Relaxed structures from a DFT study of these cases:
- a 2-atom W cluster on Pt(111)
- a single W adatom on Pt(111)
- a 3-atom W cluster on Pt(111)
- a 4-atom W cluster on Pt(111)
- a 5-atom W cluster on Pt(111)
- a 6-atom W cluster on Pt(111)

They can include metastable forms and reference structures, such as a clean host or a free molecule. Learned potentials proposed many of the starting structures, and made any amorphous part.

A slab (Pt64W), relaxed in r2SCAN+rVV10 with the first 32 atoms held:
65
Lattice="11.1036 0 0 5.5518 9.616 0 0 0 25.3" pbc="T T F"
Pt 1.388 0.801 2
Pt 4.164 0.801 2
Pt 6.94 0.801 2
Pt 9.716 0.801 2
Pt 2.776 3.205 2
Pt 5.552 3.205 2
Pt 8.328 3.205 2
Pt 11.104 3.205 2
Pt 4.164 5.609 2
Pt 6.94 5.609 2
Pt 9.716 5.609 2
Pt 12.492 5.609 2
Pt 5.552 8.013 2
Pt 8.328 8.013 2
Pt 11.104 8.013 2
Pt 13.879 8.013 2
Pt 2.776 1.603 4.266
Pt 5.552 1.603 4.266
Pt 8.328 1.603 4.266
Pt 11.104 1.603 4.266
Pt 4.164 4.007 4.266
Pt 6.94 4.007 4.266
Pt 9.716 4.007 4.266
Pt 12.492 4.007 4.266
Pt 5.552 6.411 4.266
Pt 8.328 6.411 4.266
Pt 11.104 6.411 4.266
Pt 13.879 6.411 4.266
Pt 6.94 8.815 4.266
Pt 9.716 8.815 4.266
Pt 12.492 8.815 4.266
Pt 15.267 8.815 4.266
Pt 2.767 0.007 6.506
Pt 5.566 0.007 6.505
Pt 1.389 2.394 6.506
Pt 4.167 2.407 6.505
Pt 6.946 2.395 6.505
Pt 9.719 2.382 6.524
Pt 2.788 4.818 6.506
Pt 5.546 4.819 6.505
Pt 8.328 4.809 6.486
Pt 11.109 4.809 6.486
Pt 6.922 7.227 6.524
Pt 9.718 7.218 6.486
Pt 12.515 7.227 6.523
Pt 15.269 7.241 6.593
Pt 13.905 9.605 6.593
Pt 16.634 9.604 6.592
Pt 1.399 0.809 8.8
Pt 4.165 0.809 8.786
Pt 6.931 0.81 8.801
Pt 2.782 3.204 8.786
Pt 5.548 3.204 8.785
Pt 8.309 3.264 8.783
Pt 11.126 3.263 8.784
Pt 4.166 5.599 8.801
Pt 6.98 5.566 8.783
Pt 9.717 5.612 8.793
Pt 12.456 5.566 8.782
Pt 8.388 8.005 8.784
Pt 11.047 8.006 8.782
Pt 9.717 1.051 8.943
Pt 5.768 7.891 8.942
Pt 13.666 7.891 8.945
W 15.269 8.817 10.334

A slab (Pt64W), relaxed in RPBE with the first 32 atoms held:
65
Lattice="11.2939 0 0 5.6469 9.7808 0 0 0 25.7336" pbc="T T F"
Pt 1.412 0.815 2.034
Pt 4.235 0.815 2.034
Pt 7.059 0.815 2.034
Pt 9.883 0.815 2.034
Pt 2.824 3.26 2.034
Pt 5.647 3.26 2.034
Pt 8.471 3.26 2.034
Pt 11.294 3.26 2.034
Pt 4.235 5.705 2.034
Pt 7.059 5.705 2.034
Pt 9.883 5.705 2.034
Pt 12.706 5.705 2.034
Pt 5.647 8.15 2.034
Pt 8.471 8.15 2.034
Pt 11.294 8.15 2.034
Pt 14.117 8.15 2.034
Pt 2.824 1.631 4.339
Pt 5.647 1.631 4.339
Pt 8.471 1.631 4.339
Pt 11.294 1.631 4.339
Pt 4.235 4.076 4.339
Pt 7.059 4.076 4.339
Pt 9.883 4.076 4.339
Pt 12.706 4.076 4.339
Pt 5.647 6.521 4.339
Pt 8.471 6.521 4.339
Pt 11.294 6.521 4.339
Pt 14.117 6.521 4.339
Pt 7.059 8.966 4.339
Pt 9.883 8.966 4.339
Pt 12.706 8.966 4.339
Pt 15.529 8.966 4.339
Pt 2.812 0.005 6.614
Pt 5.66 0.005 6.614
Pt 1.41 2.434 6.614
Pt 4.236 2.447 6.614
Pt 7.063 2.434 6.614
Pt 9.884 2.421 6.634
Pt 2.834 4.9 6.614
Pt 5.639 4.901 6.614
Pt 8.469 4.89 6.594
Pt 11.298 4.89 6.594
Pt 7.038 7.35 6.634
Pt 9.883 7.34 6.594
Pt 12.728 7.349 6.634
Pt 15.53 7.364 6.703
Pt 14.142 9.768 6.703
Pt 16.918 9.768 6.702
Pt 1.425 0.824 8.947
Pt 4.236 0.823 8.931
Pt 7.047 0.824 8.947
Pt 2.829 3.259 8.931
Pt 5.643 3.259 8.931
Pt 8.45 3.32 8.929
Pt 11.316 3.32 8.929
Pt 4.236 5.692 8.947
Pt 7.099 5.66 8.929
Pt 9.883 5.707 8.935
Pt 12.667 5.66 8.929
Pt 8.532 8.142 8.929
Pt 11.234 8.142 8.929
Pt 9.883 1.074 9.1
Pt 5.87 8.024 9.1
Pt 13.895 8.024 9.101
W 15.53 8.967 10.493

A slab (Pt64W), relaxed in PBEsol with the first 32 atoms held:
65
Lattice="11.0829 0 0 5.5415 9.5981 0 0 0 25.2529" pbc="T T F"
Pt 1.386 0.799 1.996
Pt 4.156 0.799 1.996
Pt 6.927 0.799 1.996
Pt 9.698 0.799 1.996
Pt 2.771 3.199 1.996
Pt 5.542 3.199 1.996
Pt 8.312 3.199 1.996
Pt 11.083 3.199 1.996
Pt 4.156 5.599 1.996
Pt 6.927 5.599 1.996
Pt 9.698 5.599 1.996
Pt 12.469 5.599 1.996
Pt 5.542 7.998 1.996
Pt 8.312 7.998 1.996
Pt 11.083 7.998 1.996
Pt 13.853 7.998 1.996
Pt 2.771 1.6 4.258
Pt 5.542 1.6 4.258
Pt 8.312 1.6 4.258
Pt 11.083 1.6 4.258
Pt 4.156 4 4.258
Pt 6.927 4 4.258
Pt 9.698 4 4.258
Pt 12.469 4 4.258
Pt 5.542 6.399 4.258
Pt 8.312 6.399 4.258
Pt 11.083 6.399 4.258
Pt 13.853 6.399 4.258
Pt 6.927 8.799 4.258
Pt 9.698 8.799 4.258
Pt 12.469 8.799 4.258
Pt 15.239 8.799 4.258
Pt 2.76 0.004 6.493
Pt 5.552 0.004 6.493
Pt 1.383 2.389 6.493
Pt 4.156 2.4 6.492
Pt 6.929 2.389 6.493
Pt 9.697 2.381 6.506
Pt 2.779 4.807 6.493
Pt 5.533 4.807 6.493
Pt 8.31 4.798 6.474
Pt 11.085 4.798 6.474
Pt 6.91 7.208 6.506
Pt 9.697 7.201 6.474
Pt 12.484 7.209 6.507
Pt 15.239 7.224 6.574
Pt 13.875 9.586 6.574
Pt 16.603 9.586 6.574
Pt 1.4 0.809 8.778
Pt 4.156 0.807 8.763
Pt 6.913 0.809 8.778
Pt 2.776 3.197 8.763
Pt 5.537 3.197 8.763
Pt 8.292 3.253 8.76
Pt 11.103 3.253 8.76
Pt 4.156 5.584 8.778
Pt 6.963 5.556 8.76
Pt 9.698 5.6 8.765
Pt 12.433 5.556 8.76
Pt 8.368 7.99 8.76
Pt 11.027 7.99 8.76
Pt 9.698 1.039 8.904
Pt 5.748 7.88 8.904
Pt 13.647 7.88 8.904
W 15.239 8.799 10.32

A slab (Pt64W2), relaxed in r2SCAN+rVV10 with the first 32 atoms held:
66
Lattice="11.1036 0 0 5.5518 9.616 0 0 0 25.3" pbc="T T F"
Pt 1.388 0.801 2
Pt 4.164 0.801 2
Pt 6.94 0.801 2
Pt 9.716 0.801 2
Pt 2.776 3.205 2
Pt 5.552 3.205 2
Pt 8.328 3.205 2
Pt 11.104 3.205 2
Pt 4.164 5.609 2
Pt 6.94 5.609 2
Pt 9.716 5.609 2
Pt 12.492 5.609 2
Pt 5.552 8.013 2
Pt 8.328 8.013 2
Pt 11.104 8.013 2
Pt 13.879 8.013 2
Pt 2.776 1.603 4.266
Pt 5.552 1.603 4.266
Pt 8.328 1.603 4.266
Pt 11.104 1.603 4.266
Pt 4.164 4.007 4.266
Pt 6.94 4.007 4.266
Pt 9.716 4.007 4.266
Pt 12.492 4.007 4.266
Pt 5.552 6.411 4.266
Pt 8.328 6.411 4.266
Pt 11.104 6.411 4.266
Pt 13.879 6.411 4.266
Pt 6.94 8.815 4.266
Pt 9.716 8.815 4.266
Pt 12.492 8.815 4.266
Pt 15.267 8.815 4.266
Pt 8.331 0.012 6.498
Pt 1.384 2.392 6.507
Pt 4.173 2.391 6.507
Pt 6.946 2.42 6.494
Pt 9.715 2.421 6.494
Pt 2.779 4.796 6.528
Pt 5.542 4.81 6.532
Pt 8.33 4.832 6.504
Pt 11.119 4.81 6.533
Pt 6.927 7.225 6.536
Pt 9.734 7.224 6.536
Pt 5.548 9.604 6.528
Pt 8.331 9.612 6.517
Pt 11.114 9.603 6.527
Pt 4.165 7.199 6.569
Pt 12.496 7.199 6.569
Pt 13.884 8.244 8.749
Pt 1.4 0.794 8.817
Pt 4.163 0.793 8.816
Pt 6.92 0.89 8.803
Pt 9.746 0.889 8.804
Pt 2.781 3.099 8.813
Pt 5.579 3.171 8.81
Pt 8.333 3.238 8.803
Pt 11.087 3.172 8.81
Pt 6.952 5.612 8.807
Pt 9.713 5.611 8.807
Pt 8.333 8.002 8.825
Pt 4.166 5.435 8.877
Pt 12.5 5.435 8.876
Pt 5.614 8.061 8.907
Pt 11.052 8.06 8.908
W 12.725 7.03 10.634
W 15.046 7.032 10.634

A slab (Pt64W2), relaxed in r2SCAN+rVV10 with the first 32 atoms held:
66
Lattice="11.1036 0 0 5.5518 9.616 0 0 0 25.3" pbc="T T F"
Pt 1.388 0.801 2
Pt 4.164 0.801 2
Pt 6.94 0.801 2
Pt 9.716 0.801 2
Pt 2.776 3.205 2
Pt 5.552 3.205 2
Pt 8.328 3.205 2
Pt 11.104 3.205 2
Pt 4.164 5.609 2
Pt 6.94 5.609 2
Pt 9.716 5.609 2
Pt 12.492 5.609 2
Pt 5.552 8.013 2
Pt 8.328 8.013 2
Pt 11.104 8.013 2
Pt 13.879 8.013 2
Pt 2.776 1.603 4.266
Pt 5.552 1.603 4.266
Pt 8.328 1.603 4.266
Pt 11.104 1.603 4.266
Pt 4.164 4.007 4.266
Pt 6.94 4.007 4.266
Pt 9.716 4.007 4.266
Pt 12.492 4.007 4.266
Pt 5.552 6.411 4.266
Pt 8.328 6.411 4.266
Pt 11.104 6.411 4.266
Pt 13.879 6.411 4.266
Pt 6.94 8.815 4.266
Pt 9.716 8.815 4.266
Pt 12.492 8.815 4.266
Pt 15.267 8.815 4.266
Pt 2.761 0.007 6.516
Pt 5.527 0.018 6.51
Pt 8.314 0.023 6.495
Pt 1.4 2.412 6.53
Pt 6.91 2.421 6.525
Pt 9.715 2.404 6.488
Pt 8.297 4.823 6.525
Pt 11.077 4.808 6.495
Pt 13.858 4.815 6.527
Pt 9.685 7.223 6.51
Pt 12.464 7.227 6.509
Pt 15.249 7.225 6.526
Pt 5.549 9.6 6.53
Pt 4.152 2.438 6.565
Pt 5.53 4.818 6.581
Pt 6.901 7.203 6.563
Pt 1.352 0.817 8.829
Pt 4.111 0.825 8.807
Pt 6.916 0.794 8.804
Pt 9.691 0.822 8.808
Pt 8.388 3.166 8.791
Pt 11.07 3.21 8.808
Pt 9.706 5.626 8.804
Pt 12.357 5.649 8.793
Pt 3.924 5.745 8.783
Pt 8.276 8.039 8.806
Pt 11.026 8.052 8.804
Pt 13.772 8.102 8.793
Pt 5.681 3.148 8.905
Pt 2.654 3.216 8.931
Pt 7.048 5.52 8.903
Pt 5.477 8.107 8.93
W 4.392 4.124 10.656
W 5.564 6.148 10.657

A slab (Pt64W2), relaxed in RPBE with the first 32 atoms held:
66
Lattice="11.2939 0 0 5.6469 9.7808 0 0 0 25.7336" pbc="T T F"
Pt 1.412 0.815 2.034
Pt 4.235 0.815 2.034
Pt 7.059 0.815 2.034
Pt 9.883 0.815 2.034
Pt 2.824 3.26 2.034
Pt 5.647 3.26 2.034
Pt 8.471 3.26 2.034
Pt 11.294 3.26 2.034
Pt 4.235 5.705 2.034
Pt 7.059 5.705 2.034
Pt 9.883 5.705 2.034
Pt 12.706 5.705 2.034
Pt 5.647 8.15 2.034
Pt 8.471 8.15 2.034
Pt 11.294 8.15 2.034
Pt 14.117 8.15 2.034
Pt 2.824 1.631 4.339
Pt 5.647 1.631 4.339
Pt 8.471 1.631 4.339
Pt 11.294 1.631 4.339
Pt 4.235 4.076 4.339
Pt 7.059 4.076 4.339
Pt 9.883 4.076 4.339
Pt 12.706 4.076 4.339
Pt 5.647 6.521 4.339
Pt 8.471 6.521 4.339
Pt 11.294 6.521 4.339
Pt 14.117 6.521 4.339
Pt 7.059 8.966 4.339
Pt 9.883 8.966 4.339
Pt 12.706 8.966 4.339
Pt 15.529 8.966 4.339
Pt 8.47 0.008 6.608
Pt 1.405 2.432 6.611
Pt 4.241 2.433 6.611
Pt 7.061 2.463 6.597
Pt 9.879 2.462 6.597
Pt 2.823 4.881 6.635
Pt 5.63 4.896 6.641
Pt 8.47 4.918 6.608
Pt 11.311 4.896 6.64
Pt 7.037 7.346 6.644
Pt 9.903 7.346 6.644
Pt 5.638 9.764 6.632
Pt 8.47 9.771 6.621
Pt 11.302 9.764 6.632
Pt 4.227 7.321 6.684
Pt 12.713 7.321 6.684
Pt 7.031 0.912 8.939
Pt 9.908 0.911 8.939
Pt 5.67 3.222 8.948
Pt 11.27 3.22 8.948
Pt 8.469 3.297 8.939
Pt 7.064 5.707 8.946
Pt 9.876 5.708 8.946
Pt 14.116 8.405 8.913
Pt 1.417 0.799 8.954
Pt 4.228 0.8 8.954
Pt 2.823 3.131 8.954
Pt 4.223 5.502 9.039
Pt 12.717 5.499 9.038
Pt 8.47 8.135 8.966
Pt 5.699 8.2 9.062
Pt 11.24 8.202 9.062
W 12.934 7.136 10.785
W 15.296 7.138 10.788

A slab (Pt64W2), relaxed in PBEsol with the first 32 atoms held:
66
Lattice="11.0829 0 0 5.5415 9.5981 0 0 0 25.2529" pbc="T T F"
Pt 1.386 0.799 1.996
Pt 4.156 0.799 1.996
Pt 6.927 0.799 1.996
Pt 9.698 0.799 1.996
Pt 2.771 3.199 1.996
Pt 5.542 3.199 1.996
Pt 8.312 3.199 1.996
Pt 11.083 3.199 1.996
Pt 4.156 5.599 1.996
Pt 6.927 5.599 1.996
Pt 9.698 5.599 1.996
Pt 12.469 5.599 1.996
Pt 5.542 7.998 1.996
Pt 8.312 7.998 1.996
Pt 11.083 7.998 1.996
Pt 13.853 7.998 1.996
Pt 2.771 1.6 4.258
Pt 5.542 1.6 4.258
Pt 8.312 1.6 4.258
Pt 11.083 1.6 4.258
Pt 4.156 4 4.258
Pt 6.927 4 4.258
Pt 9.698 4 4.258
Pt 12.469 4 4.258
Pt 5.542 6.399 4.258
Pt 8.312 6.399 4.258
Pt 11.083 6.399 4.258
Pt 13.853 6.399 4.258
Pt 6.927 8.799 4.258
Pt 9.698 8.799 4.258
Pt 12.469 8.799 4.258
Pt 15.239 8.799 4.258
Pt 8.312 0.013 6.483
Pt 1.379 2.388 6.491
Pt 4.163 2.388 6.491
Pt 6.931 2.416 6.479
Pt 9.694 2.416 6.479
Pt 2.771 4.787 6.512
Pt 5.531 4.801 6.516
Pt 8.312 4.821 6.491
Pt 11.094 4.801 6.516
Pt 6.912 7.208 6.519
Pt 9.713 7.208 6.519
Pt 5.535 9.586 6.51
Pt 8.312 9.592 6.5
Pt 11.09 9.586 6.51
Pt 4.153 7.185 6.551
Pt 12.471 7.185 6.552
Pt 13.854 8.223 8.732
Pt 1.392 0.789 8.784
Pt 4.15 0.79 8.784
Pt 6.902 0.884 8.772
Pt 9.722 0.884 8.772
Pt 2.771 3.096 8.779
Pt 5.559 3.167 8.777
Pt 8.312 3.229 8.772
Pt 11.065 3.167 8.778
Pt 6.934 5.6 8.78
Pt 9.691 5.6 8.78
Pt 8.312 7.987 8.793
Pt 4.151 5.429 8.852
Pt 12.473 5.429 8.853
Pt 5.594 8.041 8.873
Pt 11.03 8.041 8.873
W 12.687 7.024 10.613
W 15.021 7.024 10.613

A slab (Pt64W3), relaxed in r2SCAN+rVV10 with the first 32 atoms held:
67
Lattice="11.1036 0 0 5.5518 9.616 0 0 0 25.3" pbc="T T F"
Pt 1.388 0.801 2
Pt 4.164 0.801 2
Pt 6.94 0.801 2
Pt 9.716 0.801 2
Pt 2.776 3.205 2
Pt 5.552 3.205 2
Pt 8.328 3.205 2
Pt 11.104 3.205 2
Pt 4.164 5.609 2
Pt 6.94 5.609 2
Pt 9.716 5.609 2
Pt 12.492 5.609 2
Pt 5.552 8.013 2
Pt 8.328 8.013 2
Pt 11.104 8.013 2
Pt 13.879 8.013 2
Pt 2.776 1.603 4.266
Pt 5.552 1.603 4.266
Pt 8.328 1.603 4.266
Pt 11.104 1.603 4.266
Pt 4.164 4.007 4.266
Pt 6.94 4.007 4.266
Pt 9.716 4.007 4.266
Pt 12.492 4.007 4.266
Pt 5.552 6.411 4.266
Pt 8.328 6.411 4.266
Pt 11.104 6.411 4.266
Pt 13.879 6.411 4.266
Pt 6.94 8.815 4.266
Pt 9.716 8.815 4.266
Pt 12.492 8.815 4.266
Pt 15.267 8.815 4.266
Pt 2.776 0.001 6.499
Pt 5.55 0.001 6.498
Pt 8.332 0 6.533
Pt 11.098 0 6.533
Pt 1.388 2.404 6.522
Pt 4.163 2.403 6.498
Pt 6.939 2.404 6.522
Pt 9.715 2.398 6.543
Pt 5.553 4.813 6.533
Pt 8.322 4.811 6.543
Pt 11.108 4.811 6.543
Pt 13.877 4.813 6.533
Pt 4.163 7.212 6.524
Pt 6.936 7.208 6.533
Pt 9.715 7.212 6.522
Pt 12.494 7.208 6.533
Pt 1.42 0.749 8.821
Pt 4.162 0.801 8.813
Pt 6.904 0.75 8.82
Pt 8.187 3.125 8.788
Pt 11.243 3.123 8.789
Pt 2.836 3.201 8.821
Pt 5.489 3.202 8.82
Pt 4.162 5.617 8.847
Pt 9.713 5.773 8.789
Pt 5.542 8.008 8.846
Pt 13.884 8.009 8.847
Pt 8.297 8.069 8.821
Pt 11.129 8.069 8.821
Pt 9.714 0.713 8.907
Pt 6.862 5.653 8.907
Pt 12.566 5.653 8.906
W 9.714 2.582 10.739
W 8.48 4.719 10.739
W 10.947 4.719 10.738

A slab (Pt64W3), relaxed in RPBE with the first 32 atoms held:
67
Lattice="11.2939 0 0 5.6469 9.7808 0 0 0 25.7336" pbc="T T F"
Pt 1.412 0.815 2.034
Pt 4.235 0.815 2.034
Pt 7.059 0.815 2.034
Pt 9.883 0.815 2.034
Pt 2.824 3.26 2.034
Pt 5.647 3.26 2.034
Pt 8.471 3.26 2.034
Pt 11.294 3.26 2.034
Pt 4.235 5.705 2.034
Pt 7.059 5.705 2.034
Pt 9.883 5.705 2.034
Pt 12.706 5.705 2.034
Pt 5.647 8.15 2.034
Pt 8.471 8.15 2.034
Pt 11.294 8.15 2.034
Pt 14.117 8.15 2.034
Pt 2.824 1.631 4.339
Pt 5.647 1.631 4.339
Pt 8.471 1.631 4.339
Pt 11.294 1.631 4.339
Pt 4.235 4.076 4.339
Pt 7.059 4.076 4.339
Pt 9.883 4.076 4.339
Pt 12.706 4.076 4.339
Pt 5.647 6.521 4.339
Pt 8.471 6.521 4.339
Pt 11.294 6.521 4.339
Pt 14.117 6.521 4.339
Pt 7.059 8.966 4.339
Pt 9.883 8.966 4.339
Pt 12.706 8.966 4.339
Pt 15.529 8.966 4.339
Pt 2.823 0 6.601
Pt 5.647 0.001 6.601
Pt 8.477 0.002 6.639
Pt 11.287 0.001 6.639
Pt 4.235 2.446 6.601
Pt 7.061 2.447 6.632
Pt 12.703 2.447 6.632
Pt 5.651 4.897 6.639
Pt 14.113 4.897 6.639
Pt 4.235 7.336 6.631
Pt 7.056 7.33 6.639
Pt 9.882 7.333 6.632
Pt 12.708 7.33 6.639
Pt 9.882 2.443 6.652
Pt 8.468 4.892 6.652
Pt 11.296 4.892 6.652
Pt 4.234 0.816 8.949
Pt 8.32 3.174 8.945
Pt 11.442 3.175 8.944
Pt 9.882 5.878 8.945
Pt 1.447 0.761 8.957
Pt 7.022 0.761 8.957
Pt 2.888 3.257 8.957
Pt 5.581 3.257 8.957
Pt 4.235 5.715 8.988
Pt 5.639 8.147 8.988
Pt 14.125 8.147 8.988
Pt 8.44 8.21 8.957
Pt 11.323 8.21 8.957
Pt 9.882 0.729 9.064
Pt 6.983 5.749 9.064
Pt 12.78 5.749 9.064
W 9.882 2.639 10.913
W 8.637 4.795 10.913
W 11.127 4.794 10.913

A slab (Pt64W3), relaxed in PBEsol with the first 32 atoms held:
67
Lattice="11.0829 0 0 5.5415 9.5981 0 0 0 25.2529" pbc="T T F"
Pt 1.386 0.799 1.996
Pt 4.156 0.799 1.996
Pt 6.927 0.799 1.996
Pt 9.698 0.799 1.996
Pt 2.771 3.199 1.996
Pt 5.542 3.199 1.996
Pt 8.312 3.199 1.996
Pt 11.083 3.199 1.996
Pt 4.156 5.599 1.996
Pt 6.927 5.599 1.996
Pt 9.698 5.599 1.996
Pt 12.469 5.599 1.996
Pt 5.542 7.998 1.996
Pt 8.312 7.998 1.996
Pt 11.083 7.998 1.996
Pt 13.853 7.998 1.996
Pt 2.771 1.6 4.258
Pt 5.542 1.6 4.258
Pt 8.312 1.6 4.258
Pt 11.083 1.6 4.258
Pt 4.156 4 4.258
Pt 6.927 4 4.258
Pt 9.698 4 4.258
Pt 12.469 4 4.258
Pt 5.542 6.399 4.258
Pt 8.312 6.399 4.258
Pt 11.083 6.399 4.258
Pt 13.853 6.399 4.258
Pt 6.927 8.799 4.258
Pt 9.698 8.799 4.258
Pt 12.469 8.799 4.258
Pt 15.239 8.799 4.258
Pt 2.772 0.001 6.483
Pt 5.541 0.001 6.483
Pt 8.317 0.001 6.515
Pt 11.078 0.001 6.515
Pt 1.387 2.399 6.507
Pt 4.156 2.399 6.483
Pt 6.926 2.4 6.507
Pt 9.698 2.396 6.527
Pt 5.545 4.804 6.515
Pt 8.309 4.802 6.526
Pt 11.087 4.802 6.526
Pt 13.851 4.804 6.515
Pt 4.156 7.199 6.506
Pt 6.925 7.195 6.515
Pt 9.698 7.2 6.507
Pt 12.47 7.195 6.515
Pt 1.417 0.754 8.788
Pt 4.156 0.8 8.78
Pt 6.896 0.753 8.788
Pt 8.18 3.123 8.772
Pt 11.216 3.124 8.771
Pt 2.828 3.197 8.788
Pt 5.485 3.196 8.788
Pt 4.157 5.607 8.809
Pt 9.698 5.752 8.771
Pt 5.536 7.996 8.809
Pt 8.288 8.05 8.788
Pt 11.108 8.05 8.788
Pt 13.861 7.996 8.809
Pt 9.698 0.72 8.87
Pt 6.858 5.64 8.87
Pt 12.539 5.64 8.871
W 9.698 2.576 10.726
W 8.465 4.712 10.726
W 10.932 4.712 10.727

A slab (Pt64W4, net moment 1.6 μB), relaxed in r2SCAN+rVV10 with the first 32 atoms held:
68
Lattice="11.1036 0 0 5.5518 9.616 0 0 0 25.3" pbc="T T F"
Pt 1.388 0.801 2
Pt 4.164 0.801 2
Pt 6.94 0.801 2
Pt 9.716 0.801 2
Pt 2.776 3.205 2
Pt 5.552 3.205 2
Pt 8.328 3.205 2
Pt 11.104 3.205 2
Pt 4.164 5.609 2
Pt 6.94 5.609 2
Pt 9.716 5.609 2
Pt 12.492 5.609 2
Pt 5.552 8.013 2
Pt 8.328 8.013 2
Pt 11.104 8.013 2
Pt 13.879 8.013 2
Pt 2.776 1.603 4.266
Pt 5.552 1.603 4.266
Pt 8.328 1.603 4.266
Pt 11.104 1.603 4.266
Pt 4.164 4.007 4.266
Pt 6.94 4.007 4.266
Pt 9.716 4.007 4.266
Pt 12.492 4.007 4.266
Pt 5.552 6.411 4.266
Pt 8.328 6.411 4.266
Pt 11.104 6.411 4.266
Pt 13.879 6.411 4.266
Pt 6.94 8.815 4.266
Pt 9.716 8.815 4.266
Pt 12.492 8.815 4.266
Pt 15.267 8.815 4.266
Pt 5.55 -0.001 6.508
Pt 8.328 0.002 6.515
Pt 4.155 2.396 6.54
Pt 6.941 2.404 6.515
Pt 9.732 2.414 6.528
Pt 12.476 2.392 6.546
Pt 5.553 4.788 6.521
Pt 8.3 4.818 6.537
Pt 11.085 4.801 6.546
Pt 13.854 4.794 6.513
Pt 9.696 7.208 6.523
Pt 12.479 7.209 6.54
Pt 15.25 7.224 6.521
Pt 5.546 9.588 6.537
Pt 8.314 9.602 6.522
Pt 6.906 7.193 6.575
Pt 4.154 5.605 8.678
Pt 1.352 0.744 8.838
Pt 4.154 0.743 8.822
Pt 6.942 0.804 8.813
Pt 9.714 0.828 8.821
Pt 2.759 3.083 8.836
Pt 8.349 3.192 8.821
Pt 9.647 5.609 8.838
Pt 12.377 5.658 8.837
Pt 8.306 8.002 8.84
Pt 11.047 8.036 8.822
Pt 5.609 3.122 8.902
Pt 13.835 8.107 8.902
Pt 11.1 3.204 8.994
Pt 6.953 5.571 8.972
Pt 5.524 8.046 8.972
W 12.866 4.224 10.845
W 4.254 4.088 10.854
W 5.32 6.278 10.886
W 13.993 6.449 10.854

A slab (Pt64W4, net moment 2.3 μB), relaxed in r2SCAN+rVV10 with the first 32 atoms held:
68
Lattice="11.1036 0 0 5.5518 9.616 0 0 0 25.3" pbc="T T F"
Pt 1.388 0.801 2
Pt 4.164 0.801 2
Pt 6.94 0.801 2
Pt 9.716 0.801 2
Pt 2.776 3.205 2
Pt 5.552 3.205 2
Pt 8.328 3.205 2
Pt 11.104 3.205 2
Pt 4.164 5.609 2
Pt 6.94 5.609 2
Pt 9.716 5.609 2
Pt 12.492 5.609 2
Pt 5.552 8.013 2
Pt 8.328 8.013 2
Pt 11.104 8.013 2
Pt 13.879 8.013 2
Pt 2.776 1.603 4.266
Pt 5.552 1.603 4.266
Pt 8.328 1.603 4.266
Pt 11.104 1.603 4.266
Pt 4.164 4.007 4.266
Pt 6.94 4.007 4.266
Pt 9.716 4.007 4.266
Pt 12.492 4.007 4.266
Pt 5.552 6.411 4.266
Pt 8.328 6.411 4.266
Pt 11.104 6.411 4.266
Pt 13.879 6.411 4.266
Pt 6.94 8.815 4.266
Pt 9.716 8.815 4.266
Pt 12.492 8.815 4.266
Pt 15.267 8.815 4.266
Pt 5.559 0.01 6.546
Pt 8.303 0.011 6.548
Pt 1.381 2.375 6.497
Pt 4.15 2.393 6.526
Pt 6.93 2.402 6.543
Pt 9.714 2.394 6.526
Pt 5.517 4.805 6.505
Pt 8.347 4.807 6.506
Pt 11.105 4.809 6.522
Pt 13.865 4.808 6.519
Pt 6.934 7.234 6.513
Pt 9.713 7.222 6.547
Pt 12.485 7.216 6.521
Pt 15.258 7.219 6.547
Pt 5.537 9.591 6.537
Pt 8.33 9.592 6.538
Pt 6.929 5.589 8.645
Pt 1.376 0.788 8.827
Pt 4.116 0.758 8.845
Pt 9.74 0.758 8.841
Pt 5.403 3.131 8.814
Pt 8.449 3.129 8.811
Pt 2.705 3.193 8.812
Pt 11.145 3.192 8.814
Pt 12.48 5.624 8.844
Pt 11.119 8.043 8.845
Pt 13.844 8.043 8.843
Pt 4.037 5.645 8.89
Pt 9.82 5.649 8.887
Pt 5.499 8.027 8.943
Pt 8.36 8.028 8.942
Pt 6.924 0.8 8.978
W 6.929 2.839 10.791
W 5.569 4.932 10.813
W 8.294 4.928 10.812
W 6.933 6.945 10.845

A slab (Pt64W4), relaxed in r2SCAN+rVV10 with the first 32 atoms held:
68
Lattice="11.1036 0 0 5.5518 9.616 0 0 0 25.3" pbc="T T F"
Pt 1.388 0.801 2
Pt 4.164 0.801 2
Pt 6.94 0.801 2
Pt 9.716 0.801 2
Pt 2.776 3.205 2
Pt 5.552 3.205 2
Pt 8.328 3.205 2
Pt 11.104 3.205 2
Pt 4.164 5.609 2
Pt 6.94 5.609 2
Pt 9.716 5.609 2
Pt 12.492 5.609 2
Pt 5.552 8.013 2
Pt 8.328 8.013 2
Pt 11.104 8.013 2
Pt 13.879 8.013 2
Pt 2.776 1.603 4.266
Pt 5.552 1.603 4.266
Pt 8.328 1.603 4.266
Pt 11.104 1.603 4.266
Pt 4.164 4.007 4.266
Pt 6.94 4.007 4.266
Pt 9.716 4.007 4.266
Pt 12.492 4.007 4.266
Pt 5.552 6.411 4.266
Pt 8.328 6.411 4.266
Pt 11.104 6.411 4.266
Pt 13.879 6.411 4.266
Pt 6.94 8.815 4.266
Pt 9.716 8.815 4.266
Pt 12.492 8.815 4.266
Pt 15.267 8.815 4.266
Pt 8.329 0.001 6.535
Pt 11.094 0.001 6.535
Pt 1.397 2.395 6.505
Pt 4.16 2.403 6.504
Pt 6.919 2.393 6.504
Pt 5.552 4.809 6.535
Pt 13.873 4.81 6.535
Pt 6.936 7.204 6.535
Pt 9.713 7.225 6.505
Pt 12.49 7.206 6.535
Pt 15.265 7.211 6.522
Pt 8.325 9.614 6.501
Pt 11.101 9.614 6.504
Pt 9.71 2.4 6.553
Pt 8.321 4.806 6.553
Pt 11.102 4.808 6.556
Pt 1.413 0.737 8.831
Pt 6.888 0.739 8.832
Pt 4.15 0.794 8.817
Pt 8.145 3.102 8.767
Pt 11.26 3.1 8.766
Pt 2.83 3.193 8.831
Pt 5.47 3.193 8.832
Pt 4.151 5.611 8.845
Pt 9.702 5.799 8.767
Pt 5.531 8.002 8.843
Pt 13.874 8.003 8.845
Pt 8.284 8.069 8.831
Pt 11.12 8.068 8.831
Pt 9.7 0.701 8.91
Pt 6.844 5.648 8.91
Pt 12.562 5.651 8.905
W 9.703 2.521 10.716
W 8.422 4.741 10.716
W 10.989 4.742 10.711
W 9.709 4.004 12.715
